Relaxed structures: P63/mmc BaAgSb(0001) on R-3m Bi2Te2Se(0001)

6 cells of BaAgSb(0001) on 8 of Bi2Te2Se(0001), with [01-10] along [1-210]; the film is strained by +2.6% and +2.6% in the plane and −2.1% along its normal. The learned potential PET-MAD placed the film on the substrate, for up to three pairs of terminations. DFT then relaxed up to 6 Å on each side of the interface, with the rest of the substrate held and the rest of the film rigid, and the same atoms of each slab alone.

The interface (30 Ag, 30 Ba, 48 Bi, 30 Sb, 24 Se and 48 Te atoms), relaxed in r2SCAN+rVV10:
210
Lattice="8.6126 0 0 0 14.9175 0 0 0 67.2" pbc="T T F"
Te 0.008 0.005 7.319
Te 4.315 0.005 7.319
Te 2.162 3.734 7.319
Te 6.468 3.734 7.319
Te 0.008 7.463 7.319
Te 4.315 7.463 7.319
Te 2.162 11.193 7.319
Te 6.468 11.193 7.319
Bi 2.159 1.248 9.074
Bi 6.466 1.248 9.074
Bi 0.006 4.977 9.074
Bi 4.313 4.977 9.074
Bi 2.159 8.707 9.074
Bi 6.466 8.707 9.074
Bi 0.006 12.436 9.074
Bi 4.313 12.436 9.074
Se 0.005 2.49 10.925
Se 4.311 2.49 10.925
Se 2.158 6.219 10.925
Se 6.464 6.219 10.925
Se 0.005 9.948 10.925
Se 4.311 9.948 10.925
Se 2.158 13.678 10.925
Se 6.464 13.678 10.925
Bi 0 0 12.762
Bi 4.306 0 12.762
Bi 2.153 3.729 12.762
Bi 6.46 3.729 12.762
Bi 0 7.459 12.762
Bi 4.306 7.459 12.762
Bi 2.153 11.188 12.762
Bi 6.46 11.188 12.762
Te 2.153 1.243 14.52
Te 6.46 1.243 14.52
Te 0 4.973 14.52
Te 4.306 4.973 14.52
Te 2.153 8.702 14.52
Te 6.46 8.702 14.52
Te 0 12.431 14.52
Te 4.306 12.431 14.52
Te 0 2.486 17.625
Te 4.306 2.486 17.625
Te 2.153 6.216 17.625
Te 6.46 6.216 17.625
Te 0 9.945 17.625
Te 4.306 9.945 17.625
Te 2.153 13.674 17.625
Te 6.46 13.674 17.625
Bi 0 0 19.383
Bi 4.306 0 19.383
Bi 2.153 3.729 19.383
Bi 6.46 3.729 19.383
Bi 0 7.459 19.383
Bi 4.306 7.459 19.383
Bi 2.153 11.188 19.383
Bi 6.46 11.188 19.383
Se 2.153 1.243 21.23
Se 6.46 1.243 21.23
Se 0 4.973 21.23
Se 4.306 4.973 21.23
Se 2.153 8.702 21.23
Se 6.46 8.702 21.23
Se 0 12.431 21.23
Se 4.306 12.431 21.23
Bi 0 2.486 23.076
Bi 4.306 2.486 23.076
Bi 2.153 6.216 23.076
Bi 6.46 6.216 23.076
Bi 0 9.945 23.076
Bi 4.306 9.945 23.076
Bi 2.153 13.674 23.076
Bi 6.46 13.674 23.076
Te 0 0 24.835
Te 4.306 0 24.835
Te 2.153 3.729 24.835
Te 6.46 3.729 24.835
Te 0 7.459 24.835
Te 4.306 7.459 24.835
Te 2.153 11.188 24.835
Te 6.46 11.188 24.835
Te 2.153 1.243 27.94
Te 6.46 1.243 27.94
Te 0 4.973 27.94
Te 4.306 4.973 27.94
Te 2.153 8.702 27.94
Te 6.46 8.702 27.94
Te 0 12.431 27.94
Te 4.306 12.431 27.94
Bi 0 2.486 29.698
Bi 4.306 2.486 29.698
Bi 2.153 6.216 29.698
Bi 6.46 6.216 29.698
Bi 0 9.945 29.698
Bi 4.306 9.945 29.698
Bi 2.153 13.674 29.698
Bi 6.46 13.674 29.698
Se 2.152 3.674 31.547
Se 4.29 0.001 31.606
Se 6.459 3.705 31.573
Se 0.024 7.471 31.575
Se 4.272 7.468 31.577
Se 2.153 11.198 31.615
Se 6.457 11.252 31.565
Se 0.009 14.91 31.607
Bi 0.077 4.941 33.309
Bi 4.215 4.95 33.31
Bi 6.463 8.831 33.299
Bi 2.156 1.147 33.44
Bi 6.456 1.31 33.359
Bi 2.149 8.626 33.385
Bi 0.047 12.437 33.424
Bi 4.244 12.423 33.421
Te 6.457 6.241 34.842
Te 0.005 2.514 35.17
Te 4.292 2.515 35.166
Te 2.146 6.189 35.181
Te 4.299 9.917 35.167
Te 8.61 9.914 35.173
Te 6.459 13.682 35.162
Te 2.15 13.65 35.257
Ba 6.449 11.198 37.839
Ba 6.446 1.25 37.855
Ba 6.456 6.22 38.148
Ag 3.442 1.236 39.804
Ag 3.445 11.209 39.8
Sb 4.946 13.681 39.843
Sb 4.942 3.707 39.918
Ag 3.449 6.223 39.886
Sb 4.943 8.739 39.912
Sb 0.633 11.209 39.947
Sb 0.633 1.237 39.951
Ag 7.843 8.736 40.048
Ag 7.828 13.681 39.974
Ag 7.844 3.711 40.055
Sb 0.648 6.223 40.068
Ba 2.096 3.715 42.124
Ba 2.096 8.733 42.122
Ba 2.093 13.681 42.096
Ba 6.362 1.234 42.199
Ba 6.359 6.224 42.249
Ba 6.362 11.212 42.197
Ag 0.634 1.251 44.444
Sb 3.505 1.251 44.444
Ag 4.94 3.737 44.444
Sb 7.811 3.737 44.444
Ag 0.634 6.224 44.444
Sb 3.505 6.224 44.444
Ag 4.94 8.71 44.444
Sb 7.811 8.71 44.444
Ag 0.634 11.196 44.444
Sb 3.505 11.196 44.444
Ag 4.94 13.682 44.444
Sb 7.811 13.682 44.444
Ba 6.375 1.251 46.699
Ba 2.069 3.737 46.699
Ba 6.375 6.224 46.699
Ba 2.069 8.71 46.699
Ba 6.375 11.196 46.699
Ba 2.069 13.682 46.699
Sb 0.634 1.251 48.953
Ag 3.505 1.251 48.953
Sb 4.94 3.737 48.953
Ag 7.811 3.737 48.953
Sb 0.634 6.224 48.953
Ag 3.505 6.224 48.953
Sb 4.94 8.71 48.953
Ag 7.811 8.71 48.953
Sb 0.634 11.196 48.953
Ag 3.505 11.196 48.953
Sb 4.94 13.682 48.953
Ag 7.811 13.682 48.953
Ba 6.375 1.251 51.208
Ba 2.069 3.737 51.208
Ba 6.375 6.224 51.208
Ba 2.069 8.71 51.208
Ba 6.375 11.196 51.208
Ba 2.069 13.682 51.208
Ag 0.634 1.251 53.463
Sb 3.505 1.251 53.463
Ag 4.94 3.737 53.463
Sb 7.811 3.737 53.463
Ag 0.634 6.224 53.463
Sb 3.505 6.224 53.463
Ag 4.94 8.71 53.463
Sb 7.811 8.71 53.463
Ag 0.634 11.196 53.463
Sb 3.505 11.196 53.463
Ag 4.94 13.682 53.463
Sb 7.811 13.682 53.463
Ba 2.044 3.739 55.686
Ba 2.044 8.711 55.686
Ba 2.044 13.684 55.686
Ba 6.403 1.255 55.775
Ba 6.403 6.228 55.775
Ba 6.403 11.2 55.775
Ag 3.571 1.255 57.816
Ag 3.571 6.228 57.816
Ag 3.571 11.2 57.816
Sb 4.927 3.743 57.901
Sb 4.927 8.716 57.901
Sb 4.927 13.688 57.901
Sb 0.642 1.255 58.11
Ag 7.728 3.739 58.062
Sb 0.642 6.227 58.11
Ag 7.728 8.711 58.062
Sb 0.642 11.2 58.11
Ag 7.728 13.684 58.062
Ba 2.193 3.741 59.835
Ba 2.193 8.714 59.835
Ba 2.193 13.686 59.835

The strained slab of P63/mmc BaAgSb(0001) alone (30 Ag, 30 Ba and 30 Sb atoms), relaxed in r2SCAN+rVV10:
90
Lattice="8.6126 0 0 0 14.9175 0 0 0 35.84" pbc="T T F"
Ba 6.479 1.253 7.079
Ba 6.476 6.226 7.078
Ba 6.478 11.198 7.078
Ag 3.433 1.252 8.817
Sb 4.929 3.739 8.773
Ag 3.432 6.224 8.816
Sb 4.929 8.712 8.773
Ag 3.433 11.197 8.816
Sb 4.929 13.684 8.773
Sb 0.621 1.253 8.982
Ag 7.86 3.74 9.044
Sb 0.62 6.225 8.979
Ag 7.86 8.712 9.044
Sb 0.621 11.198 8.981
Ag 7.86 13.685 9.044
Ba 2.091 3.739 11.097
Ba 2.091 8.711 11.097
Ba 2.09 13.684 11.098
Ba 6.355 1.252 11.21
Ba 6.357 6.224 11.21
Ba 6.356 11.197 11.21
Ag 0.629 1.251 13.41
Sb 3.5 1.251 13.41
Ag 4.935 3.737 13.41
Sb 7.806 3.737 13.41
Ag 0.629 6.224 13.41
Sb 3.5 6.224 13.41
Ag 4.935 8.71 13.41
Sb 7.806 8.71 13.41
Ag 0.629 11.196 13.41
Sb 3.5 11.196 13.41
Ag 4.935 13.682 13.41
Sb 7.806 13.682 13.41
Ba 6.37 1.251 15.665
Ba 2.064 3.737 15.665
Ba 6.37 6.224 15.665
Ba 2.064 8.71 15.665
Ba 6.37 11.196 15.665
Ba 2.064 13.682 15.665
Sb 0.629 1.251 17.919
Ag 3.5 1.251 17.919
Sb 4.935 3.737 17.919
Ag 7.806 3.737 17.919
Sb 0.629 6.224 17.919
Ag 3.5 6.224 17.919
Sb 4.935 8.71 17.919
Ag 7.806 8.71 17.919
Sb 0.629 11.196 17.919
Ag 3.5 11.196 17.919
Sb 4.935 13.682 17.919
Ag 7.806 13.682 17.919
Ba 6.37 1.251 20.174
Ba 2.064 3.737 20.174
Ba 6.37 6.224 20.174
Ba 2.064 8.71 20.174
Ba 6.37 11.196 20.174
Ba 2.064 13.682 20.174
Ag 0.629 1.251 22.429
Sb 3.5 1.251 22.429
Ag 4.935 3.737 22.429
Sb 7.806 3.737 22.429
Ag 0.629 6.224 22.429
Sb 3.5 6.224 22.429
Ag 4.935 8.71 22.429
Sb 7.806 8.71 22.429
Ag 0.629 11.196 22.429
Sb 3.5 11.196 22.429
Ag 4.935 13.682 22.429
Sb 7.806 13.682 22.429
Ba 6.398 1.255 24.741
Ba 2.039 3.739 24.652
Ba 6.398 6.228 24.741
Ba 2.039 8.711 24.652
Ba 6.398 11.2 24.741
Ba 2.039 13.684 24.652
Ag 3.566 1.255 26.782
Ag 3.566 6.228 26.782
Ag 3.566 11.2 26.782
Sb 4.922 3.743 26.867
Sb 4.922 8.716 26.867
Sb 4.922 13.688 26.867
Ag 7.723 3.739 27.028
Ag 7.723 8.711 27.028
Ag 7.723 13.684 27.028
Sb 0.637 1.255 27.076
Sb 0.637 6.227 27.076
Sb 0.637 11.2 27.076
Ba 2.188 3.741 28.801
Ba 2.188 8.714 28.801
Ba 2.188 13.686 28.801
